Relaxed point defects in BaSnO3 (Pm-3m)

Each is one defect in a periodic cell, named by the atoms that it adds and removes. Nearby atoms may have rearranged, and its site needn't be the most stable one. Unless it was free, the lattice is the bulk crystal's, which may come from another functional.

Sn in place of one O atom (Ba12O35Sn13, charge +3, atomic moments summing to 0.9 μB), loosely relaxed in r2SCAN+rVV10:
60
Lattice="4.1181 8.2362 4.1181 4.1181 4.1181 -8.2362 -4.1181 8.2362 -4.1181" pbc="T T T"
O 0.399 12.422 -10.377
Ba 2.101 10.063 -10.192
Ba 2.087 14.812 -9.886
O 2.101 8.038 -8.296
O 0.103 10.272 -8.297
O 4.04 10.27 -8.274
Sn 0.061 12.358 -8.258
Sn 4.087 12.351 -8.26
O 2.099 16.556 -8.171
O 4.116 18.51 -8.215
O 2.068 12.454 -8.094
Ba -2.044 10.366 -6.413
Ba 2.097 10.311 -6.251
Ba 2.116 6.144 -6.208
O 0.112 8.236 -6.222
O 4.069 8.238 -6.163
O -0.095 12.291 -6.193
O 4.186 12.346 -6.195
O 4.11 16.434 -6.174
Ba 2.049 14.407 -6.133
O 2.132 4.048 -4.306
Sn 7.877 12.224 -4.307
Sn 0.299 8.12 -4.227
O 1.971 12.171 -4.189
O 0.052 14.387 -4.151
O 0.157 6.124 -4.131
O 4.067 6.208 -4.113
Sn 4.153 8.293 -4.086
O -0.41 10.201 -4.058
O 4.214 10.318 -4.147
Sn -0.052 12.323 -4.127
Sn 4.007 12.336 -4.137
O 3.973 14.384 -4.12
Sn 4.121 16.425 -4.142
O 2.056 16.518 -4.061
O 2.166 8.423 -3.97
O 6.022 12.501 -3.978
Sn -2.11 8.736 -3.581
O 0.102 4.06 -2.086
O 4.201 8.241 -2.069
O -0.389 8.28 -2.138
O 3.995 12.346 -2.079
Ba 2.039 14.361 -2.129
Ba 2.113 6.109 -2.049
Ba 6.158 10.239 -2.04
Ba 2.064 10.338 -2.015
O 0.047 12.377 -2.047
O 2.004 8.173 -0.194
Sn 4.094 8.208 -0.065
O 0.357 1.972 0.045
Sn 0.036 4.071 -0.014
O 0.058 10.315 -0.002
O 4.075 10.277 -0.034
Sn 4.15 12.322 -0.047
Sn 0.065 12.376 0.027
O 2.05 4.234 0.087
O 2.097 12.409 0.06
Ba 1.968 6.167 1.951
O 3.935 8.212 1.952
Ba 2.005 10.292 1.971

Sn in place of one O atom (Ba12O35Sn13, charge +5, atomic moments summing to 0.7 μB), loosely relaxed in r2SCAN+rVV10:
60
Lattice="4.1181 8.2362 4.1181 4.1181 4.1181 -8.2362 -4.1181 8.2362 -4.1181" pbc="T T T"
O 0.01 12.724 -10.324
Ba 2.112 14.947 -10.199
O 2.042 12.292 -8.607
O 0.064 10.338 -8.419
Sn -0.039 12.42 -8.202
O 2.167 16.726 -8.236
O 2.09 8.129 -8.137
Ba -2.05 10.351 -6.314
Ba 2.071 6.211 -6.224
O 4.164 8.293 -6.167
O 0.021 8.412 -6.202
Ba 2.132 10.316 -6.241
O 0.094 12.264 -6.201
O 4.042 12.415 -6.245
Ba 2.084 14.476 -6.175
O 4.156 16.372 -6.203
O 2.084 4.23 -4.17
Sn 0.122 8.141 -4.248
O 4.086 10.344 -4.182
O 6.156 12.248 -4.194
Sn 0.057 12.473 -4.151
O -0.003 14.469 -4.233
O -0.128 6.171 -4.125
O 4.24 6.252 -4.064
Sn 4.163 8.32 -4.103
O 2.07 8.358 -4.095
O -1.841 8.842 -4.126
O 2.062 12.345 -4.108
Sn 4.102 12.374 -4.148
O 4.154 14.422 -4.098
O 2.087 16.468 -4.145
Sn 4.102 16.478 -4.121
Sn -2.263 7.976 -2.4
O -0.209 8.19 -2.171
O 0.148 4.013 -2.089
Ba 2.108 6.193 -2.075
O 4.153 8.315 -2.099
Ba 2.169 10.344 -2.068
Ba 6.22 10.331 -2.075
O 4.152 12.38 -2.097
Ba 2.095 14.424 -2.121
O 0.03 12.592 -2.007
Ba -1.876 5.381 -1.916
O -0.041 2.102 -0.067
O 0.01 6.178 -0.059
O 2.061 8.281 -0.099
Sn 4.153 8.265 -0.08
O -0.073 10.286 -0.138
Sn 4.179 12.331 -0.079
Sn 0.084 4.1 0.023
O 2.124 4.12 -0.014
Sn 0.043 8.245 -0.029
O 4.19 10.299 -0.047
O 2.104 12.228 -0.005
Sn 0.077 12.325 0.011
O 0.704 14.88 0.434
Ba 2.019 6.253 1.967
O 4.152 8.17 1.975
Ba 2.022 10.197 1.975
Sn 3.976 8.391 3.917

Sn in place of one O atom (Ba12O35Sn13, charge -1, atomic moments summing to 0.7 μB), loosely relaxed in r2SCAN+rVV10:
60
Lattice="4.1181 8.2362 4.1181 4.1181 4.1181 -8.2362 -4.1181 8.2362 -4.1181" pbc="T T T"
O -0.098 12.326 -10.247
Ba 2.092 14.593 -9.878
O 2.071 8.431 -8.382
Sn 0.05 8.219 -8.251
O -0.02 10.302 -8.281
Sn 0.02 12.373 -8.251
O 3.633 6.203 -8.243
O 2.075 12.323 -8.203
Sn 4.141 16.465 -8.202
O 2.053 16.625 -8.187
O 4.085 14.42 -8.129
Ba -2.057 10.476 -6.607
O 0.257 8.166 -6.257
Ba 2.086 10.287 -6.26
Ba 2.061 6.126 -6.173
O 4.099 8.225 -6.158
O -0.035 12.346 -6.199
O 4.145 12.291 -6.185
O 4.055 16.486 -6.163
Ba 2.059 14.415 -6.128
O 2.056 4.216 -4.193
O 0.503 10.33 -4.157
O 2.047 12.577 -4.152
O 4.221 14.39 -4.177
O -0.029 6.099 -4.094
Sn 0.259 8.155 -4.147
Sn 4.146 8.258 -4.089
Sn -2.078 8.986 -4.132
O 3.938 10.281 -4.095
O 6.024 12.115 -4.078
Sn 0.002 12.277 -4.123
Sn 4.035 12.338 -4.127
Sn 7.962 12.261 -4.141
O -0.06 14.36 -4.12
O 4.213 6.19 -4.039
O 2.184 8.012 -4.015
O 2.072 16.413 -4.05
O 0.055 4.071 -2.082
Ba -2.029 6.199 -2.064
O 4.039 12.375 -2.08
Ba 2.039 14.41 -2.066
Ba 2.062 6.11 -2.017
O 4.185 8.215 -2.036
O 0.052 8.257 -1.991
Ba 2.053 10.286 -2.023
Ba 6.167 10.266 -2.039
O 0.024 12.303 -2.043
O 2.058 8.263 -0.062
O 4.146 10.29 -0.085
Sn -0.008 4.043 -0.014
O 2.06 4.08 0.037
O 0.072 6.128 -0.014
Sn 0.021 8.202 0.012
Sn 4.102 8.196 -0.011
O 2.06 12.3 0.045
Sn 4.101 12.346 -0.032
O 0.017 14.33 -0.023
Ba 2.04 6.112 1.999
O 3.917 8.208 1.978
Ba 2.043 10.297 2.024

Sn in place of one Ba atom (Ba11O36Sn13, charge +2), loosely relaxed in r2SCAN+rVV10:
60
Lattice="4.1181 8.2362 4.1181 4.1181 4.1181 -8.2362 -4.1181 8.2362 -4.1181" pbc="T T T"
Ba 2.024 10.314 -10.314
O -0.14 12.115 -10.321
O 0.557 14.405 -8.842
O 2.09 12.134 -8.276
Sn 0.062 12.362 -8.31
Sn 4.112 4.125 -8.2
Sn 4.074 16.423 -8.234
O 2.048 8.3 -8.108
O -0.084 10.296 -8.141
O 4.098 14.395 -8.029
O 2.073 16.658 -8.041
O 4.11 6.229 -7.908
Ba -2.037 10.31 -6.278
Ba 1.979 6.158 -6.193
O 4.475 8.253 -6.236
Ba 2.088 10.309 -6.205
O 4.042 12.265 -6.171
O 0.049 12.557 -6.235
Ba 2.101 14.405 -6.177
Ba 6.142 14.401 -6.197
O 4.231 16.568 -6.165
O -0.169 8.168 -6.132
Ba 6.172 10.379 -6.139
O 2.146 8.035 -4.257
O 0.233 10.302 -4.318
Sn -0.009 12.309 -4.156
O 6.181 12.345 -4.203
O 4.157 14.42 -4.177
O 2.028 16.385 -4.204
O 2.088 4.317 -4.072
Sn 4.182 8.229 -4.135
Sn 0.026 8.295 -4.073
O 4.028 10.279 -4.078
Sn 4.106 12.348 -4.127
Sn 4.095 16.479 -4.114
O -0.194 6.229 -4.048
O 2.023 12.436 -3.964
O -0.129 14.34 -3.912
O -2.038 8.826 -3.593
Sn -2.424 10.676 -2.458
O -0.101 4.022 -2.095
O 4.037 8.016 -2.084
O 0.247 8.278 -2.052
Ba 2.084 10.266 -2.059
O -0.59 11.812 -2.078
O 4.194 12.415 -2.073
Ba 2.092 14.416 -2.095
Ba 2.032 6.182 -2.049
Ba 6.151 10.295 -2.03
O 2.004 12.268 -0.202
O 0.145 14.405 -0.182
O 2.018 3.78 -0.055
Sn -0.068 4.181 -0.077
O 0.14 6.175 -0.071
O 4.186 10.297 -0.083
Sn 4.113 8.212 0.013
Sn -0.009 8.264 -0.025
Sn 4.091 12.375 -0.034
O 2.087 8.294 0.121
O 4.291 8.383 2.129

Sn in place of one Ba atom (Ba11O36Sn13, charge +1, atomic moments summing to 0.8 μB), loosely relaxed in r2SCAN+rVV10:
60
Lattice="4.1181 8.2362 4.1181 4.1181 4.1181 -8.2362 -4.1181 8.2362 -4.1181" pbc="T T T"
Sn 0.006 12.343 -12.334
Ba 2.042 10.331 -10.306
O -0.107 12.186 -10.311
Sn 0.037 12.36 -8.28
O -0.069 10.291 -8.156
O 2.073 12.189 -8.244
Sn 4.09 16.441 -8.244
O 2.06 8.278 -8.133
O 4.121 14.409 -8.084
O 2.066 16.602 -8.093
O 4.165 6.207 -7.963
Ba 2.011 6.154 -6.18
O -0.106 8.166 -6.164
O 4.404 8.202 -6.209
Ba -2.032 10.292 -6.236
Ba 2.061 10.31 -6.19
Ba 6.177 10.345 -6.153
O 4.063 12.286 -6.181
O 0.019 12.49 -6.199
Ba 2.085 14.412 -6.21
Ba 6.148 14.413 -6.203
O 4.208 16.559 -6.172
O 4.379 6.177 -4.448
O 0.16 10.301 -4.261
O 2.107 8.112 -4.234
O 6.19 12.346 -4.192
O 4.163 14.418 -4.181
O 2.037 16.403 -4.187
O 2.069 4.241 -4.07
O -0.117 6.196 -4.074
Sn 4.155 8.233 -4.112
Sn 0.009 8.271 -4.096
O 4.049 10.285 -4.098
Sn 0.011 12.331 -4.135
Sn 4.118 12.353 -4.133
Sn 4.103 16.473 -4.122
O 2.05 12.43 -4.021
O -0.101 14.378 -3.993
O -2.054 8.543 -3.883
Sn -2.379 10.641 -2.402
O -0.057 4.031 -2.075
Ba 2.041 6.193 -2.063
O 4.04 8.097 -2.067
O 0.17 8.245 -2.064
Ba 2.047 10.273 -2.062
Ba 6.167 10.29 -2.051
O -0.319 12.096 -2.076
O 4.181 12.4 -2.078
Ba 2.087 14.418 -2.089
Sn -0.049 4.168 -0.057
O 4.173 10.296 -0.071
O 2.038 12.3 -0.13
O 0.114 14.405 -0.138
O 2.037 3.843 0.017
O 0.116 6.172 -0.048
Sn 4.107 8.226 0.003
Sn -0.02 8.268 -0.033
Sn 4.106 12.36 -0.027
O 2.067 8.285 0.084
O 4.216 8.351 2.091
